Relaxed crystal structures

CsAuS2 (P4/mbm), relaxed in HSE06:
{"group": "P4/mbm", "cell": {"a": 8.184, "c": 3.583}, "sites": [["Cs", "2a", 0, 0, 0], ["Au", "2d", 0, 0.5, 0], ["S", "4h", 0.1331, 0.6331, 0.5]]}

NaLaS2 (P4/mmm), relaxed in HSE06:
{"group": "P4/mmm", "cell": {"a": 4.189, "c": 5.642}, "sites": [["La", "1a", 0, 0, 0], ["Na", "1d", 0.5, 0.5, 0.5], ["S", "1c", 0.5, 0.5, 0], ["S", "1b", 0, 0, 0.5]]}

NaLaS2 (Cmmm), relaxed in HSE06:
{"group": "Cmmm", "cell": {"a": 18.178, "b": 5.753, "c": 5.799}, "sites": [["La", "2a", 0, 0, 0], ["La", "4h", 0.1666, 0, 0.5], ["Na", "2c", 0.5, 0, 0.5], ["Na", "4g", 0.339, 0, 0], ["S", "2b", 0.5, 0, 0], ["S", "2d", 0, 0, 0.5], ["S", "4g", 0.1579, 0, 0], ["S", "4h", 0.3223, 0, 0.5]]}

LiYS2 (Cmmm), relaxed in HSE06:
{"group": "Cmmm", "cell": {"a": 16.85, "b": 5.395, "c": 5.411}, "sites": [["Y", "2a", 0, 0, 0], ["Y", "4h", 0.168, 0, 0.5], ["Li", "2c", 0.5, 0, 0.5], ["Li", "4g", 0.3493, 0, 0], ["S", "2b", 0.5, 0, 0], ["S", "2d", 0, 0, 0.5], ["S", "4g", 0.1602, 0, 0], ["S", "4h", 0.3282, 0, 0.5]]}

LiYS2 (P4/mmm), relaxed in HSE06:
{"group": "P4/mmm", "cell": {"a": 3.905, "c": 5.286}, "sites": [["Y", "1a", 0, 0, 0], ["Li", "1d", 0.5, 0.5, 0.5], ["S", "1c", 0.5, 0.5, 0], ["S", "1b", 0, 0, 0.5]]}

LiYS2 (C2/m), relaxed in HSE06:
{"group": "C2/m", "cell": {"a": 20.066, "b": 3.908, "c": 6.62, "beta": 109.92}, "sites": [["Y", "2a", 0, 0, 0], ["Y", "4i", 0.8326, 0, 0.1852], ["Li", "2d", 0.5, 0, 0.5], ["Li", "4i", 0.6588, 0, 0.3461], ["S", "4i", 0.4165, 0, 0.0825], ["S", "4i", 0.2505, 0, 0.2449], ["S", "4i", 0.0829, 0, 0.4113]]}

LiLaS2 (Cmmm), relaxed in HSE06:
{"group": "Cmmm", "cell": {"a": 8.302, "b": 8.328, "c": 5.529}, "sites": [["La", "4i", 0, 0.2522, 0], ["Li", "4h", 0.1994, 0, 0.5], ["S", "4g", 0.2501, 0, 0], ["S", "4j", 0, 0.2288, 0.5]]}

LiLaS2 (Pmmn), relaxed in HSE06:
{"group": "Pmmn", "origin": 1, "cell": {"a": 3.891, "b": 4.317, "c": 10.547}, "sites": [["Li", "2a", 0, 0, 0.0201], ["La", "2a", 0, 0, 0.6715], ["S", "2a", 0, 0, 0.3926], ["S", "2b", 0, 0.5, 0.1248]]}

LiLaS2 (I-4m2), relaxed in HSE06:
{"group": "I-4m2", "cell": {"a": 4.043, "c": 21.487}, "sites": [["Li", "2a", 0, 0, 0], ["Li", "2b", 0, 0, 0.5], ["La", "4e", 0, 0, 0.3365], ["S", "4e", 0, 0, 0.1987], ["S", "4f", 0, 0.5, 0.0639]]}

TlYS2 (R-3m), relaxed in HSE06:
{"group": "R-3m", "cell": {"a": 4.023, "c": 22.496}, "sites": [["Tl", "3a", 0, 0, 0], ["Y", "3b", 0, 0, 0.5], ["S", "6c", 0, 0, 0.2324]]}
